Relaxed surfaces of ThRh3 (Pm-3m)

Miller indices refer to the conventional cell with roughly a = 4.1 Å. A slab's termination, or an adsorbate's site, needn't be the most stable one. Unless it was free, the lattice is the bulk crystal's, which may come from another functional.

A (111) slab (21 Rh and 7 Th atoms), relaxed in r2SCAN:
28
Lattice="5.8021 0 0 2.901 5.0247 0 0 0 29.8321" pbc="T T F"
Th 5.802 3.35 7.769
Rh 1.426 0.823 7.923
Rh 4.376 0.823 7.923
Rh 2.901 3.378 7.923
Th 2.901 1.675 10.184
Rh 5.802 1.703 10.182
Rh 4.376 4.173 10.182
Rh 7.228 4.173 10.182
Th 0 0 12.547
Rh 2.901 0.006 12.548
Rh 1.455 2.51 12.548
Rh 4.347 2.51 12.548
Rh 1.451 0.837 14.916
Rh 4.352 0.837 14.916
Rh 2.901 3.35 14.916
Th 5.802 3.35 14.916
Th 2.901 1.675 17.285
Rh 5.802 1.669 17.284
Rh 4.347 4.19 17.284
Rh 7.257 4.19 17.284
Th 0 0 19.649
Rh 4.376 2.527 19.65
Rh 7.228 2.527 19.65
Rh 5.802 4.996 19.65
Rh 1.475 0.852 21.909
Rh 4.327 0.852 21.909
Rh 2.901 3.322 21.909
Th 5.802 3.35 22.063

A (110) slab (30 Rh and 10 Th atoms), relaxed in r2SCAN:
40
Lattice="5.8021 0 0 0 8.2053 0 0 0 30.1251" pbc="T T F"
Rh 1.507 6.154 8.14
Rh 4.296 6.154 8.14
Th 0 4.113 9.175
Th 0 8.195 9.175
Rh 2.901 0.022 9.381
Rh 2.901 4.08 9.381
Rh 1.412 2.051 10.646
Rh 4.39 2.051 10.646
Rh 1.408 6.154 10.782
Rh 4.394 6.154 10.782
Rh 0 0.009 12.113
Rh 0 4.094 12.113
Th 2.901 0.017 12.177
Th 2.901 4.085 12.177
Rh 1.429 2.051 13.612
Rh 4.373 2.051 13.612
Rh 1.453 6.154 13.622
Rh 4.349 6.154 13.622
Th 0 0 15.063
Rh 2.901 0 15.063
Th 0 4.103 15.063
Rh 2.901 4.103 15.063
Rh 1.453 2.051 16.503
Rh 4.349 2.051 16.503
Rh 1.429 6.154 16.513
Rh 4.373 6.154 16.513
Th 2.901 4.12 17.948
Th 2.901 8.188 17.948
Rh 0 4.112 18.012
Rh 0 8.196 18.012
Rh 1.408 2.051 19.343
Rh 4.394 2.051 19.343
Rh 1.412 6.154 19.479
Rh 4.39 6.154 19.479
Rh 2.901 4.125 20.744
Rh 2.901 8.183 20.744
Th 0 0.011 20.95
Th 0 4.092 20.95
Rh 1.507 2.051 21.985
Rh 4.296 2.051 21.985

A (311) slab (27 Rh and 9 Th atoms), relaxed in r2SCAN:
36
Lattice="5.8021 0 0 2.901 9.6216 0 0 0 25.516" pbc="T T F"
Th 2.901 4.473 7.934
Rh 4.343 9.172 8.028
Rh 7.261 9.172 8.028
Rh 5.802 4.622 8.266
Th 5.802 1.748 8.814
Rh 2.901 1.758 9.028
Rh 4.309 6.647 9.01
Rh 7.295 6.647 9.01
Rh 1.484 3.856 10.282
Rh 4.318 3.856 10.282
Rh 2.901 8.826 10.335
Th 5.802 8.781 10.35
Rh 1.432 1.342 11.524
Rh 4.37 1.342 11.524
Th 2.901 6.12 11.493
Rh 5.802 6.1 11.526
Rh 2.901 3.499 12.758
Th 5.802 3.499 12.758
Rh 4.352 8.31 12.758
Rh 7.253 8.31 12.758
Th 2.901 0.878 14.023
Rh 5.802 0.898 13.99
Rh 4.37 5.655 13.992
Rh 7.234 5.655 13.992
Rh 1.484 3.141 15.234
Rh 4.318 3.141 15.234
Th 2.901 7.838 15.166
Rh 5.802 7.793 15.181
Rh 1.493 0.351 16.507
Rh 4.309 0.351 16.507
Rh 2.901 5.239 16.488
Th 5.802 5.249 16.702
Rh 5.802 2.375 17.25
Rh 4.36 7.447 17.488
Rh 7.244 7.447 17.488
Th 2.901 2.524 17.582

A (221) slab (24 Rh and 8 Th atoms), relaxed in r2SCAN:
32
Lattice="5.8021 0 0 2.901 8.7031 0 0 0 26.5605" pbc="T T F"
Th 5.721 7.852 8.398
Rh 2.819 7.991 8.602
Rh 4.186 5.736 8.909
Rh 7.26 5.737 8.903
Rh 5.699 1.837 8.966
Th 2.821 3.049 9.801
Rh 5.728 4.007 9.89
Rh 4.183 0.449 10.508
Rh 1.448 0.455 10.499
Rh 5.722 6.735 11.178
Th 2.821 6.73 11.272
Rh 4.243 4.354 11.996
Rh 7.205 4.353 11.997
Rh 2.821 1.937 12.446
Th 5.722 1.905 12.494
Rh 4.272 8.22 13.279
Rh 7.173 8.219 13.281
Rh 2.82 5.799 14.114
Th 5.721 5.831 14.067
Rh 1.403 3.383 14.564
Rh 4.243 3.381 14.565
Th 2.821 1.006 15.289
Rh 5.722 1.001 15.382
Rh 4.182 7.289 16.051
Rh 7.249 7.278 16.063
Rh 5.73 3.73 16.67
Th 2.822 4.687 16.759
Rh 5.691 5.899 17.595
Rh 1.458 1.998 17.657
Rh 4.187 2.001 17.652
Rh 5.721 8.449 17.958
Th 8.622 8.587 18.163

A (221) slab (24 Rh and 8 Th atoms), relaxed in r2SCAN with the first 12 atoms held:
32
Lattice="5.8021 0 0 2.901 8.7031 0 0 0 25.8767" pbc="T T F"
Rh 1.451 4.352 11.229
Rh 4.352 4.352 11.229
Rh 2.901 1.934 11.913
Th 5.802 1.934 11.913
Rh 4.352 8.22 12.596
Rh 7.253 8.22 12.596
Rh 2.901 5.802 13.28
Th 5.802 5.802 13.28
Rh 1.451 3.385 13.964
Rh 4.352 3.385 13.964
Th 2.901 0.967 14.648
Rh 5.802 0.967 14.648
Th 5.802 7.615 7.935
Rh 2.901 7.7 7.982
Rh 4.377 5.326 8.612
Rh 7.227 5.326 8.612
Th 2.901 2.904 9.124
Rh 5.802 2.966 9.231
Rh 1.473 0.554 9.779
Rh 4.329 0.554 9.779
Th 2.901 6.791 10.565
Rh 5.802 6.831 10.589
Rh 4.293 7.255 15.279
Rh 7.312 7.255 15.279
Rh 5.802 4.765 16.049
Th 2.901 4.779 16.139
Rh 1.388 2.356 16.606
Rh 4.414 2.356 16.606
Rh 2.901 0.053 17.23
Th 5.802 0.024 17.503
Rh 4.406 6.475 17.785
Rh 7.198 6.475 17.785

A (211) slab (42 Rh and 14 Th atoms), relaxed in r2SCAN:
56
Lattice="5.8021 0 0 0 14.2121 0 0 0 27.3444" pbc="T T F"
Th 2.901 11.968 8.019
Rh 0 12.284 8.254
Rh 1.476 0.225 8.773
Rh 4.326 0.225 8.773
Rh 1.429 7.074 8.872
Rh 4.373 7.074 8.872
Th 0 2.562 9.343
Th 0 9.419 9.285
Rh 2.901 9.473 9.457
Rh 2.901 2.437 9.682
Rh 1.478 4.723 10.288
Rh 4.325 4.723 10.288
Rh 1.465 11.732 10.375
Rh 4.337 11.732 10.375
Rh 0 0.035 11.146
Th 2.901 7.133 11.2
Rh 0 7.18 11.183
Th 2.901 14.176 11.194
Rh 1.403 2.377 11.952
Rh 4.399 2.377 11.952
Rh 1.432 9.485 12.017
Rh 4.37 9.485 12.017
Rh 2.901 4.725 12.847
Th 0 4.753 12.784
Rh 2.901 11.817 12.9
Th 0 11.851 12.884
Rh 1.451 0 13.672
Rh 4.352 0 13.672
Rh 1.451 7.106 13.672
Rh 4.352 7.106 13.672
Rh 0 2.395 14.445
Th 2.901 2.361 14.461
Rh 0 9.488 14.497
Th 2.901 9.459 14.56
Rh 1.469 4.727 15.328
Rh 4.333 4.727 15.328
Rh 1.498 11.835 15.392
Rh 4.304 11.835 15.392
Th 0 7.079 16.144
Th 0 0.036 16.15
Rh 2.901 7.032 16.161
Rh 2.901 14.177 16.199
Rh 1.436 2.48 16.969
Rh 4.366 2.48 16.969
Rh 1.424 9.489 17.057
Rh 4.379 9.489 17.057
Rh 0 11.775 17.662
Rh 0 4.739 17.888
Th 2.901 11.65 18.001
Th 2.901 4.793 18.059
Rh 1.472 7.138 18.472
Rh 4.33 7.138 18.472
Rh 1.425 13.987 18.572
Rh 4.377 13.987 18.572
Rh 2.901 1.928 19.09
Th 0 2.244 19.325

A (211) slab (21 Rh and 7 Th atoms), relaxed in r2SCAN with the first 12 atoms held:
28
Lattice="5.8021 0 0 0 7.106 0 0 0 26.5069" pbc="T T F"
Rh 0 0 11.16
Th 2.901 0 11.16
Rh 1.451 2.369 11.997
Rh 4.352 2.369 11.997
Th 0 4.737 12.835
Rh 2.901 4.737 12.835
Rh 1.451 0 13.672
Rh 4.352 0 13.672
Rh 0 2.369 14.51
Th 2.901 2.369 14.51
Rh 1.451 4.737 15.347
Rh 4.352 4.737 15.347
Th 2.901 4.71 7.938
Rh 0 4.977 8.171
Rh 1.506 0.005 8.707
Rh 4.296 0.005 8.707
Th 0 2.329 9.317
Rh 2.901 2.352 9.442
Rh 1.485 4.655 10.354
Rh 4.317 4.655 10.354
Rh 2.901 7.03 16.133
Th 0 0.045 16.154
Rh 1.464 2.408 17.049
Rh 4.338 2.408 17.049
Rh 0 4.701 17.644
Th 2.901 4.634 17.98
Rh 1.503 6.967 18.437
Rh 4.299 6.967 18.437
